Relaxed point defects in TaON (P21/c)

Each is one defect in a periodic cell, named by the atoms that it adds and removes. Nearby atoms may have rearranged, and its site needn't be the most stable one. Unless it was free, the lattice is the bulk crystal's, which may come from another functional.

One interstitial Zn atom (N32O32Ta32Zn, charge +2), loosely relaxed in r2SCAN:
97
Lattice="-1.7299 0 10.2272 9.0779 0 5.1073 -0.8649 10.0696 5.1136" pbc="T T T"
Ta 0.723 0.15 1.442
N -0.127 3.7 2.644
O 1.578 0.936 3.307
Ta 0.146 2.242 4.213
O 2.049 3.396 4.269
N 3.833 1.243 4.959
N -0.653 3.792 5.234
N 4.376 3.82 5.165
N -0.622 8.818 5.191
O 1.135 1.622 5.888
O 6.134 1.646 5.869
O 1.168 6.683 5.872
Ta 2.897 2.748 6.168
Ta 7.832 2.721 6.192
Ta 2.876 7.793 6.186
Ta 4.876 0.226 6.517
Ta 4.896 5.265 6.529
Ta -0.122 0.181 6.598
Ta -0.086 5.269 6.559
O 1.622 4.156 6.837
O 6.621 4.167 6.853
O 1.606 9.211 6.857
N 3.398 1.292 7.51
N 3.416 6.328 7.526
N 8.33 1.275 7.586
N 3.942 3.743 7.705
N -1.055 8.777 7.742
N 3.918 8.79 7.741
N -1.045 3.757 7.774
O 5.705 0.864 8.417
O 0.75 5.922 8.42
O 5.717 5.894 8.432
O 0.734 0.872 8.451
Ta 2.47 4.829 8.713
Ta 7.421 4.81 8.737
Ta 2.452 9.857 8.736
Ta 4.491 2.296 9.042
Ta -0.518 2.302 9.099
Ta -0.516 7.338 9.09
Ta 4.446 7.33 9.085
O 1.237 3.387 9.394
O 6.192 3.368 9.395
O 6.159 8.416 9.403
O 1.18 8.465 9.408
N 3.019 1.237 10.059
N 7.951 6.239 10.09
N 2.96 6.277 10.091
N 7.827 1.162 10.182
N 3.592 3.855 10.243
N -1.466 3.816 10.332
N -1.475 8.836 10.302
N 3.495 8.851 10.285
O 0.343 1.656 10.983
O 5.251 1.673 11.009
O 0.303 6.707 10.967
O 5.278 6.684 10.975
Ta 2.21 2.745 11.175
Ta 2.024 7.796 11.29
Ta 6.974 7.759 11.296
Ta 6.929 2.749 11.365
Ta -0.965 5.341 11.618
Ta 4.027 0.217 11.653
Ta 4.026 5.293 11.655
O 0.864 4.26 11.88
O 5.725 4.183 11.983
O 0.743 9.188 11.985
O 5.72 9.179 11.966
Zn -0.079 2.745 12.538
N 2.543 1.312 12.625
N 7.498 1.301 12.697
N 2.544 6.346 12.653
N 7.512 6.325 12.653
N 3.097 3.761 12.829
N 3.063 8.793 12.848
N -1.922 8.775 12.877
O -0.116 5.911 13.519
O 4.846 5.926 13.542
O 4.838 0.869 13.554
Ta 1.585 9.841 13.845
Ta 6.527 9.817 13.849
Ta 6.552 4.815 13.875
Ta 1.632 4.867 13.862
Ta 3.591 2.305 14.189
Ta -1.378 7.314 14.216
Ta 3.584 7.345 14.205
O 5.311 3.384 14.523
O 0.324 8.423 14.528
O 5.282 8.425 14.529
N 7.09 1.223 15.244
N 2.113 6.28 15.212
N 7.07 6.285 15.2
N 2.621 8.855 15.411
O 4.414 6.688 16.102
Ta 6.111 7.787 16.415
O 4.866 9.21 17.086
N 6.645 6.321 17.759
Ta 5.678 9.847 18.99

One interstitial Zn atom (N32O32Ta32Zn), loosely relaxed in r2SCAN:
97
Lattice="-1.7299 0 10.2272 9.0779 0 5.1073 -0.8649 10.0696 5.1136" pbc="T T T"
Ta 0.606 0.221 1.557
N -0.163 3.759 2.666
O 1.559 0.886 3.368
Ta 0.336 2.32 4.04
O 2.067 3.396 4.334
N 3.844 1.246 4.984
N -0.598 3.821 5.231
N 4.377 3.809 5.21
N -0.614 8.859 5.24
O 1.179 1.656 5.931
O 6.147 1.668 5.874
O 1.191 6.684 5.896
Ta 2.951 7.801 6.146
Ta 2.899 2.754 6.217
Ta 7.85 2.771 6.208
Ta 4.917 0.23 6.526
Ta -0.076 0.233 6.597
Ta -0.063 5.288 6.569
Ta 4.903 5.267 6.562
O 1.637 4.171 6.889
O 6.606 4.17 6.884
O 1.46 9.132 7.007
N 3.442 1.283 7.532
N 3.425 6.346 7.548
N 8.301 1.334 7.605
N -1.026 3.762 7.781
N 3.934 3.757 7.765
N -1.099 8.793 7.816
N 3.908 8.813 7.759
O 5.724 0.869 8.445
O 0.75 0.871 8.528
O 0.756 5.936 8.456
O 5.723 5.916 8.452
Ta 2.474 4.846 8.758
Ta 7.436 4.825 8.779
Ta 2.431 9.846 8.809
Ta -0.531 2.326 9.13
Ta 4.488 2.302 9.098
Ta -0.517 7.332 9.144
Ta 4.458 7.351 9.084
O 6.189 3.401 9.436
O 6.172 8.439 9.422
O 1.203 3.43 9.462
O 1.181 8.443 9.48
N 3.012 1.346 10.085
N 2.986 6.307 10.11
N 7.947 6.27 10.129
N 7.951 1.234 10.157
N -1.469 3.82 10.336
N 3.535 3.883 10.317
N 3.509 8.86 10.301
N -1.451 8.852 10.368
Zn 1.445 0.269 10.87
O 5.29 1.658 11.001
O 0.315 6.687 11.024
O 5.288 6.709 10.994
O 0.235 1.722 11.071
Ta 6.998 2.753 11.337
Ta 2.081 2.886 11.334
Ta 2.045 7.773 11.32
Ta 6.988 7.777 11.326
Ta 4.032 0.2 11.651
Ta -0.949 5.276 11.694
Ta 4.051 5.309 11.676
O 0.772 4.196 12.01
O 5.747 4.176 11.989
O 0.788 9.205 12.019
O 5.749 9.217 11.974
N 2.49 1.301 12.623
N 7.518 1.305 12.699
N 2.536 6.319 12.671
N 7.53 6.339 12.679
N 3.147 8.761 12.819
N 3.099 3.777 12.888
N -1.893 8.801 12.912
O 4.833 0.883 13.545
O 4.886 5.917 13.545
O -0.125 5.898 13.578
Ta 1.685 9.827 13.811
Ta 1.593 4.829 13.899
Ta 6.572 4.823 13.881
Ta 6.53 9.852 13.931
Ta 3.589 2.299 14.211
Ta 3.615 7.327 14.22
Ta -1.375 7.339 14.251
O 5.306 3.404 14.542
O 0.357 8.364 14.521
O 5.36 8.397 14.547
N 2.137 6.259 15.241
N 7.096 6.271 15.238
N 7.056 1.242 15.251
N 2.842 8.801 15.361
O 4.444 6.662 16.123
Ta 6.14 7.786 16.457
O 4.88 9.188 17.12
N 6.662 6.337 17.799
Ta 5.697 9.859 19.007
